Relaxed structures: Cmc21 Rb2Se3(010) on F-43m GaAs(100)

1 cell of Rb2Se3(010) on 4 of GaAs(100), with [001] along [01-1]; the film is strained by +2.3% and +1.4% in the plane and −1.2% along its normal. The learned potential PET-MAD placed the film on the substrate, for up to three pairs of terminations. DFT then relaxed up to 6 Å on each side of the interface, with the rest of the substrate held and the rest of the film rigid, and the same atoms of each slab alone.

The interface (32 As, 32 Ga, 20 Rb and 30 Se atoms), relaxed in r2SCAN+rVV10:
114
Lattice="0 7.9899 0 -7.9899 0 0 0 0 61.44" pbc="T T F"
Ga 0.001 -0.001 6.902
Ga -3.994 3.994 6.902
As -3.998 1.708 6.996
As -0.006 2.286 6.997
As -0.003 5.703 6.996
As -4.001 6.281 6.997
Ga -5.996 1.995 8.504
Ga -2.002 1.996 8.503
Ga -5.997 5.991 8.503
Ga -2.001 5.99 8.504
As -5.991 3.991 9.951
As -2 3.992 9.952
As -5.995 7.987 9.952
As -1.996 7.986 9.951
Ga -3.995 0 11.359
Ga 0 0 11.359
Ga -3.995 3.995 11.359
Ga 0 3.995 11.359
As -3.995 1.998 12.772
As 0 1.998 12.772
As -3.995 5.992 12.772
As 0 5.992 12.772
Ga -5.992 1.998 14.184
Ga -1.998 1.998 14.184
Ga -5.992 5.992 14.184
Ga -1.998 5.992 14.184
As -5.992 0 15.597
As -1.998 0 15.597
As -5.992 3.995 15.597
As -1.998 3.995 15.597
Ga -3.995 0 17.009
Ga 0 0 17.009
Ga -3.995 3.995 17.009
Ga 0 3.995 17.009
As -3.995 1.998 18.421
As 0 1.998 18.421
As -3.995 5.992 18.421
As 0 5.992 18.421
Ga -5.992 1.998 19.834
Ga -1.998 1.998 19.834
Ga -5.992 5.992 19.834
Ga -1.998 5.992 19.834
As -5.992 0 21.246
As -1.998 0 21.246
As -5.992 3.995 21.246
As -1.998 3.995 21.246
Ga -7.981 0.013 22.671
Ga -4.007 0.01 22.667
Ga -3.987 3.979 22.662
Ga -0.005 3.982 22.658
As -7.986 2.007 24.092
As -4.005 2 24.094
As -7.972 5.982 24.066
As -3.986 5.985 24.063
Ga -5.997 2.018 25.537
Ga -1.999 2.002 25.506
Ga -5.977 5.907 25.499
Ga -1.977 6.043 25.479
As -2.313 4.037 26.896
As -6.18 7.937 26.881
As -1.73 0.035 27.028
As -5.804 3.976 27.127
Ga -3.972 7.546 27.594
Ga -0.113 4.338 27.655
Rb -7.498 0.589 29.684
Rb -3.312 2.627 29.668
Se -4.194 6.181 29.714
Se -0.369 5.177 30.184
Se -2.15 6.707 30.788
Se -6.649 3.007 31.923
Se -4.74 1.713 32.59
Se -0.571 1.752 32.599
Rb -6.536 6.66 32.967
Rb -2.572 4.406 33.404
Rb -2.609 0.471 34.986
Rb -6.604 2.734 35.235
Se -4.725 5.733 35.926
Se -0.494 5.733 35.926
Se -6.605 7.117 36.452
Se -2.61 3.121 37.238
Se -4.489 1.738 37.765
Se -0.729 1.738 37.764
Rb -2.609 6.729 38.456
Rb -6.604 4.466 38.705
Rb -6.604 0.471 40.33
Rb -2.609 2.734 40.58
Se -4.489 5.733 41.271
Se -0.73 5.733 41.271
Se -2.61 7.117 41.797
Se -6.605 3.121 42.582
Se -4.724 1.738 43.109
Se -0.494 1.738 43.109
Rb -6.604 6.729 43.8
Rb -2.609 4.466 44.05
Rb -2.609 0.471 45.675
Rb -6.604 2.734 45.924
Se -4.725 5.733 46.616
Se -0.494 5.733 46.615
Se -6.605 7.117 47.142
Se -2.61 3.121 47.927
Se -4.489 1.738 48.454
Se -0.729 1.738 48.454
Rb -2.609 6.729 49.145
Rb -6.604 4.466 49.394
Rb -6.608 0.51 50.982
Rb -2.608 2.693 51.231
Se -4.516 5.738 52.019
Se -0.714 5.738 52.012
Se -2.615 7.11 52.53
Se -6.603 3.113 53.323
Se -4.716 1.727 53.802
Se -0.505 1.737 53.803
Rb -6.61 6.966 54.445
Rb -2.615 4.269 54.549

The strained slab of Cmc21 Rb2Se3(010) alone (20 Rb and 30 Se atoms), relaxed in r2SCAN+rVV10:
50
Lattice="0 7.9899 0 -7.9899 0 0 0 0 38.4" pbc="T T F"
Rb -6.648 0.281 6.868
Rb -2.657 2.921 6.956
Se -4.536 5.695 7.582
Se -0.771 5.694 7.58
Se -2.652 7.09 8.042
Se -6.649 3.118 8.904
Se -4.765 1.719 9.408
Se -0.546 1.719 9.407
Rb -6.651 6.666 10.146
Rb -2.655 4.493 10.382
Rb -2.654 0.449 11.996
Rb -6.648 2.712 12.246
Se -4.769 5.711 12.937
Se -0.538 5.71 12.937
Se -6.649 7.095 13.463
Se -2.654 3.099 14.248
Se -4.533 1.715 14.775
Se -0.773 1.716 14.775
Rb -2.653 6.707 15.466
Rb -6.648 4.444 15.716
Rb -6.648 0.449 17.341
Rb -2.653 2.712 17.59
Se -4.533 5.71 18.281
Se -0.774 5.711 18.282
Se -2.654 7.095 18.808
Se -6.649 3.099 19.593
Se -4.768 1.716 20.12
Se -0.538 1.715 20.12
Rb -6.648 6.707 20.811
Rb -2.653 4.444 21.06
Rb -2.654 0.449 22.686
Rb -6.648 2.712 22.935
Se -4.769 5.711 23.627
Se -0.538 5.71 23.626
Se -6.649 7.095 24.152
Se -2.654 3.099 24.938
Se -4.533 1.715 25.465
Se -0.773 1.716 25.464
Rb -2.653 6.707 26.155
Rb -6.648 4.444 26.405
Rb -6.652 0.487 27.992
Rb -2.652 2.671 28.242
Se -4.56 5.716 29.029
Se -0.758 5.715 29.023
Se -2.659 7.088 29.541
Se -6.647 3.09 30.333
Se -4.76 1.705 30.812
Se -0.549 1.714 30.814
Rb -6.655 6.944 31.455
Rb -2.659 4.246 31.56

The interface (32 As, 32 Ga, 20 Rb and 30 Se atoms), relaxed in r2SCAN+rVV10:
114
Lattice="0 7.9899 0 -7.9899 0 0 0 0 64" pbc="T T F"
As -3.993 1.977 7.074
As -7.988 5.972 7.074
Ga -5.493 1.994 8.859
Ga -2.501 1.994 8.866
Ga -6.496 5.989 8.866
Ga -1.498 5.989 8.859
As -5.992 3.991 10.187
As -1.999 3.994 10.185
As -5.993 7.989 10.185
As -1.997 7.986 10.187
Ga 0 0.022 11.618
Ga -3.995 4.017 11.618
Ga -0.001 3.974 11.617
Ga -3.996 7.969 11.617
As -3.995 1.998 13.033
As 0 1.998 13.033
As -3.995 5.992 13.033
As 0 5.992 13.033
Ga -5.992 1.998 14.446
Ga -1.998 1.998 14.446
Ga -5.992 5.992 14.446
Ga -1.998 5.992 14.446
As -5.992 0 15.858
As -1.998 0 15.858
As -5.992 3.995 15.858
As -1.998 3.995 15.858
Ga -3.995 0 17.271
Ga 0 0 17.271
Ga -3.995 3.995 17.271
Ga 0 3.995 17.271
As -3.995 1.998 18.683
As 0 1.998 18.683
As -3.995 5.992 18.683
As 0 5.992 18.683
Ga -5.992 1.998 20.095
Ga -1.998 1.998 20.095
Ga -5.992 5.992 20.095
Ga -1.998 5.992 20.095
As -5.992 0 21.508
As -1.998 0 21.508
As -5.992 3.995 21.508
As -1.998 3.995 21.508
Ga -3.995 0 22.92
Ga 0 0 22.92
Ga -3.995 3.995 22.92
Ga 0 3.995 22.92
As -4.026 1.992 24.317
As -7.984 5.987 24.337
As -7.984 1.99 24.363
As -3.99 5.986 24.353
Ga -2.046 1.968 25.727
Ga -5.97 1.978 25.804
Ga -6.003 5.971 25.772
Ga -1.972 5.969 25.773
As -2.009 3.94 27.184
As -5.992 3.986 27.229
As -6.035 7.949 27.224
As -2.062 7.983 27.193
Ga -0.074 0.499 28.516
Ga -0.023 3.324 28.466
Ga -3.981 4.493 28.541
Ga -4.047 7.386 28.535
As -7.621 1.927 30.328
As -3.993 5.937 30.397
Rb -0.509 5.388 31.892
Rb -2.976 1.402 31.998
Se -5.92 7.618 32.778
Se -5.73 3.364 32.991
Se -7.167 1.534 33.351
Se -3.241 5.386 34.142
Se -1.843 3.514 34.631
Se -1.884 7.297 34.613
Rb -6.884 5.471 35.369
Rb -4.526 1.404 35.668
Rb -0.593 1.411 37.228
Rb -2.856 5.406 37.478
Se -5.855 3.527 38.169
Se -5.854 7.286 38.169
Se -7.239 5.407 38.695
Se -3.243 1.411 39.48
Se -1.859 3.291 40.008
Se -1.86 7.521 40.007
Rb -6.851 1.411 40.699
Rb -4.588 5.406 40.948
Rb -0.593 5.406 42.573
Rb -2.856 1.411 42.822
Se -5.854 3.291 43.514
Se -5.855 7.522 43.514
Se -7.239 1.412 44.04
Se -3.243 5.407 44.825
Se -1.86 3.526 45.352
Se -1.859 7.286 45.352
Rb -6.851 5.406 46.043
Rb -4.588 1.411 46.293
Rb -0.593 1.411 47.918
Rb -2.856 5.406 48.167
Se -5.855 3.527 48.859
Se -5.854 7.286 48.858
Se -7.239 5.407 49.385
Se -3.243 1.411 50.17
Se -1.859 3.291 50.697
Se -1.86 7.521 50.697
Rb -6.851 1.411 51.388
Rb -4.588 5.406 51.637
Rb -0.631 5.41 53.225
Rb -2.814 1.41 53.474
Se -5.86 3.318 54.261
Se -5.859 7.506 54.255
Se -7.231 1.417 54.773
Se -3.234 5.405 55.566
Se -1.849 3.518 56.045
Se -1.858 7.297 56.046
Rb -7.088 5.412 56.688
Rb -4.39 1.417 56.792
